Relaxed structures: C2/m SrBi2O4(100) on Pm-3m CsPbBr3(110)

2 cells of SrBi2O4(100) on 1 of CsPbBr3(110), with [001] along [001]; the film is strained by −2.6% and −4.1% in the plane and +2.7% along its normal. The learned potential PET-MAD placed the film on the substrate, for up to three pairs of terminations. DFT then relaxed up to 6 Å on each side of the interface, with the rest of the substrate held and the rest of the film rigid, and the same atoms of each slab alone.

The interface (16 Bi, 15 Br, 5 Cs, 32 O, 5 Pb and 8 Sr atoms), relaxed in r2SCAN+rVV10:
81
Lattice="5.8804 0 0 0 8.3162 0 0 0 51.2" pbc="T T F"
Br 2.937 7.054 6.523
Pb 2.934 4.54 7.736
Br 5.876 4.296 8.133
Cs 5.878 8.3 8.307
Br 2.932 1.883 9.729
Br 2.944 5.786 10.279
Br 0 0 12.006
Pb 2.94 0 12.006
Cs 0 4.158 12.006
Br 2.94 2.079 14.085
Br 2.94 6.237 14.085
Cs 0 0 16.165
Br 0 4.158 16.165
Pb 2.94 4.158 16.165
Br 2.94 2.079 18.244
Br 2.94 6.237 18.244
Br 0 0 20.323
Pb 2.94 0 20.323
Cs 0 4.158 20.323
Br 2.931 5.836 22.094
Br 2.98 1.941 22.676
Cs 0.066 8.217 23.762
Br 0 4.382 24.209
Pb 3.05 4.425 24.86
Br 3.016 7.253 25.498
O 3.468 4.008 27.541
Bi 5.685 4.008 27.812
Bi 5.601 8.112 27.955
O 4.981 1.954 28.277
Bi 2.814 1.893 28.449
O 4.969 6.013 28.39
Bi 2.781 6.081 28.546
O 3.604 8.148 28.698
O 0.557 3.977 29.746
O 0.668 8.149 29.763
O 3.016 2.066 30.443
O 3.03 5.95 30.55
Sr 5.431 1.933 30.98
Sr 5.432 6.048 31.016
Sr 2.339 8.153 31.663
Sr 2.275 3.985 31.764
O 4.719 8.165 32.246
O 4.724 3.981 32.258
O 1.29 1.905 32.878
O 1.29 6.063 32.878
Bi 4.877 4.005 34.266
Bi 4.877 8.163 34.266
O 2.692 3.993 34.442
O 2.692 8.151 34.442
O 4.145 1.921 34.562
O 4.145 6.079 34.562
Bi 2.002 1.909 34.806
Bi 2.002 6.067 34.806
Bi 5.118 1.916 37.73
Bi 5.118 6.074 37.73
O 2.975 1.904 37.98
O 2.975 6.062 37.98
O 4.421 3.992 38.101
O 4.421 8.15 38.101
Bi 2.237 3.975 38.273
Bi 2.237 8.133 38.273
O 5.824 1.918 39.66
O 5.824 6.076 39.66
O 2.4 3.979 40.286
O 2.4 8.137 40.286
Sr 4.81 3.989 40.832
Sr 4.81 8.147 40.832
Sr 1.676 1.905 41.528
Sr 1.676 6.063 41.528
O 4.083 1.908 42.056
O 4.083 6.066 42.056
O 0.635 3.985 42.731
O 0.635 8.143 42.731
Bi 4.265 1.904 44.067
Bi 4.265 6.062 44.067
O 2.077 1.905 44.227
O 2.077 6.063 44.227
O 3.525 3.984 44.336
O 3.525 8.142 44.336
Bi 1.399 3.985 44.63
Bi 1.399 8.143 44.63

The strained slab of C2/m SrBi2O4(100) alone (16 Bi, 32 O and 8 Sr atoms), relaxed in r2SCAN+rVV10:
56
Lattice="5.8804 0 0 0 8.3162 0 0 0 30.24" pbc="T T F"
Bi 5.694 4.015 6.744
Bi 5.694 8.173 6.744
O 3.58 4.015 7.056
O 3.58 8.173 7.054
O 5.041 1.936 7.186
O 5.04 6.094 7.185
Bi 2.838 1.935 7.353
Bi 2.837 6.094 7.352
O 0.638 4.016 8.621
O 0.638 8.174 8.621
O 3.046 1.935 9.355
O 3.046 6.094 9.355
Sr 5.46 1.938 9.85
Sr 5.46 6.096 9.849
Sr 2.327 4.014 10.567
Sr 2.327 8.172 10.567
O 4.739 4.02 11.102
O 4.739 8.178 11.102
O 1.307 1.93 11.728
O 1.307 6.088 11.728
Bi 4.894 4.03 13.116
Bi 4.894 8.188 13.116
O 2.709 4.018 13.292
O 2.709 8.176 13.292
O 4.162 1.946 13.412
O 4.162 6.104 13.412
Bi 2.019 1.934 13.656
Bi 2.019 6.092 13.656
Bi 5.135 1.941 16.58
Bi 5.135 6.099 16.58
O 2.992 1.929 16.829
O 2.992 6.087 16.829
O 4.439 4.017 16.951
O 4.439 8.175 16.951
Bi 2.255 4 17.122
Bi 2.255 8.158 17.122
O 5.841 1.943 18.51
O 5.841 6.101 18.51
O 2.417 4.004 19.136
O 2.417 8.162 19.136
Sr 4.827 4.014 19.682
Sr 4.827 8.172 19.682
Sr 1.694 1.93 20.378
Sr 1.694 6.088 20.378
O 4.101 1.933 20.906
O 4.101 6.091 20.906
O 0.652 4.01 21.58
O 0.652 8.168 21.58
Bi 4.283 1.929 22.917
Bi 4.283 6.087 22.917
O 2.095 1.93 23.077
O 2.095 6.088 23.077
O 3.542 4.009 23.186
O 3.542 8.167 23.186
Bi 1.417 4.01 23.479
Bi 1.417 8.168 23.479
